Relaxed structures from a DFT study of interstitial Ga in GaP (F-43m)

They can include metastable forms, forms that only their symmetry keeps from distorting, and reference structures, such as a clean host or a free molecule. Many lattices were held, and may come from another functional. Learned potentials proposed many of the starting structures, and made any amorphous part.

A supercell with the defect (109 Ga and 108 P atoms, charge +2, net moment 1 μB), relaxed in HSE06:
217
Lattice="0 0 16.3558 0 16.3559 0 -16.3559 0 0" pbc="T T T"
P -14.957 1.339 1.339
P -4.117 1.332 1.334
P -6.85 4.114 1.338
P -1.332 4.117 1.334
P -4.114 6.85 1.338
P -1.338 14.957 1.339
P -9.548 1.361 1.361
P -12.26 4.091 1.361
P -14.976 6.831 1.371
P -9.548 6.823 1.359
P -12.263 9.545 1.363
P -6.823 9.548 1.359
P -1.361 9.548 1.361
P -14.985 12.26 1.359
P -9.545 12.263 1.363
P -4.091 12.26 1.361
P -12.26 14.985 1.359
P -6.831 14.976 1.371
Ga -16.208 2.726 2.726
Ga -10.904 2.726 2.726
Ga -5.598 2.726 2.726
Ga -2.726 2.725 2.727
Ga -13.603 5.465 2.721
Ga -8.204 5.465 2.731
Ga -2.727 5.598 2.726
Ga -16.343 8.204 2.721
Ga -10.904 8.186 2.726
Ga -5.465 8.204 2.731
Ga -13.622 10.903 2.726
Ga -8.186 10.904 2.726
Ga -2.726 10.904 2.726
Ga -16.343 13.603 2.731
Ga -10.904 13.622 2.726
Ga -5.465 13.603 2.721
Ga -2.725 16.208 2.727
Ga -13.603 16.343 2.731
Ga -8.204 16.343 2.722
P -6.85 1.339 4.113
P -1.332 1.332 4.12
P -12.259 1.361 4.091
P -14.957 4.113 4.113
P -9.548 4.091 4.091
P -4.118 4.118 4.12
P -12.26 6.823 4.092
P -6.831 6.831 4.08
P -1.339 6.85 4.113
P -14.985 9.547 4.093
P -9.545 9.545 4.089
P -4.091 9.548 4.091
P -12.263 12.262 4.089
P -6.823 12.26 4.092
P -1.361 12.259 4.091
P -14.976 14.976 4.08
P -9.547 14.985 4.093
P -4.113 14.957 4.113
Ga -13.603 2.721 5.465
Ga -8.204 2.731 5.465
Ga -16.345 5.463 5.463
Ga -10.905 5.457 5.457
Ga -5.532 5.532 5.534
Ga -13.625 8.182 5.455
Ga -8.191 8.191 5.461
Ga -2.731 8.204 5.465
Ga -16.35 10.902 5.458
Ga -10.903 10.903 5.457
Ga -5.457 10.905 5.458
Ga -13.616 13.615 5.462
Ga -8.182 13.625 5.455
Ga -2.721 13.603 5.465
Ga -16.275 16.274 5.533
Ga -10.902 16.35 5.458
Ga -5.463 16.345 5.463
Ga -2.726 2.727 5.6
P -14.976 1.372 6.831
P -9.547 1.359 6.823
P -12.26 4.093 6.823
P -6.831 4.081 6.832
P -14.987 6.82 6.821
P -9.543 6.817 6.817
P -4.081 6.832 6.832
P -12.266 9.542 6.817
P -6.817 9.543 6.817
P -1.359 9.547 6.823
P -14.99 12.264 6.818
P -9.542 12.266 6.817
P -4.093 12.26 6.823
P -12.264 14.99 6.818
P -6.82 14.987 6.821
P -1.372 14.976 6.832
P -4.113 1.339 6.851
P -1.339 4.113 6.851
Ga -16.343 2.721 8.205
Ga -10.904 2.726 8.186
Ga -5.465 2.731 8.205
Ga -13.625 5.455 8.183
Ga -8.192 5.46 8.192
Ga -2.731 5.465 8.205
Ga -16.353 8.182 8.183
Ga -10.905 8.181 8.182
Ga -5.46 8.192 8.192
Ga -13.626 10.902 8.182
Ga -8.181 10.905 8.182
Ga -2.726 10.903 8.186
Ga -16.346 13.615 8.192
Ga -10.902 13.626 8.182
Ga -5.455 13.625 8.183
Ga -13.616 16.346 8.192
Ga -2.721 16.343 8.205
Ga -8.182 16.353 8.183
P -12.263 1.363 9.545
P -6.823 1.359 9.547
P -1.361 1.361 9.548
P -14.985 4.093 9.547
P -9.545 4.089 9.545
P -4.091 4.091 9.548
P -12.266 6.817 9.542
P -6.818 6.818 9.543
P -1.359 6.823 9.548
P -14.991 9.542 9.542
P -9.542 9.542 9.541
P -4.089 9.545 9.545
P -12.266 12.266 9.542
P -6.817 12.266 9.542
P -1.363 12.262 9.545
P -14.99 14.99 9.543
P -9.542 14.991 9.542
P -4.093 14.985 9.547
Ga -13.622 2.726 10.904
Ga -8.186 2.726 10.904
Ga -2.726 2.726 10.904
Ga -16.35 5.457 10.903
Ga -10.904 5.456 10.904
Ga -5.458 5.458 10.905
Ga -13.626 8.181 10.903
Ga -8.182 8.182 10.905
Ga -2.726 8.186 10.904
Ga -16.351 10.903 10.904
Ga -10.904 10.904 10.904
Ga -5.456 10.904 10.904
Ga -13.626 13.626 10.905
Ga -8.181 13.626 10.903
Ga -2.726 13.622 10.904
Ga -16.35 16.35 10.905
Ga -10.904 16.351 10.904
Ga -5.457 16.35 10.903
P -14.985 1.359 12.261
P -9.545 1.363 12.263
P -4.091 1.361 12.26
P -12.263 4.089 12.262
P -6.823 4.093 12.26
P -1.361 4.091 12.26
P -14.99 6.817 12.265
P -9.543 6.817 12.265
P -4.093 6.823 12.26
P -12.266 9.542 12.266
P -6.817 9.543 12.265
P -1.363 9.545 12.263
P -14.991 12.266 12.266
P -9.542 12.266 12.266
P -4.089 12.263 12.263
P -12.266 14.99 12.266
P -6.817 14.99 12.265
P -1.359 14.985 12.261
Ga -16.343 2.731 13.604
Ga -10.904 2.726 13.622
Ga -5.465 2.722 13.604
Ga -13.616 5.46 13.616
Ga -8.183 5.455 13.624
Ga -2.721 5.465 13.604
Ga -16.347 8.191 13.617
Ga -10.903 8.182 13.626
Ga -5.455 8.183 13.624
Ga -13.626 10.905 13.626
Ga -8.182 10.903 13.626
Ga -2.726 10.904 13.622
Ga -16.353 13.625 13.625
Ga -10.905 13.626 13.626
Ga -5.46 13.616 13.616
Ga -8.191 16.347 13.616
Ga -2.731 16.343 13.604
Ga -13.625 16.353 13.625
P -1.339 1.339 14.958
P -12.26 1.359 14.985
P -6.83 1.372 14.977
P -14.976 4.081 14.976
P -9.548 4.093 14.984
P -4.114 4.114 14.958
P -12.265 6.818 14.99
P -6.821 6.821 14.986
P -1.372 6.831 14.977
P -14.99 9.543 14.99
P -9.543 9.543 14.99
P -4.093 9.548 14.984
P -12.266 12.266 14.99
P -6.818 12.265 14.99
P -1.359 12.26 14.985
P -14.987 14.987 14.987
P -9.543 14.99 14.99
P -4.081 14.976 14.976
Ga -2.726 2.726 16.209
Ga -13.603 2.731 16.343
Ga -8.204 2.722 16.343
Ga -16.274 5.532 16.276
Ga -5.464 5.464 16.344
Ga -13.616 8.192 16.348
Ga -2.722 8.204 16.343
Ga -8.192 13.616 16.348
Ga -2.731 13.603 16.343
Ga -16.344 16.345 16.345
Ga -5.532 16.274 16.275
Ga -10.903 5.458 16.35
Ga -8.183 8.183 16.352
Ga -16.35 10.905 16.35
Ga -10.904 10.904 16.352
Ga -5.458 10.903 16.35
Ga -13.625 13.625 16.353
Ga -10.905 16.35 16.35
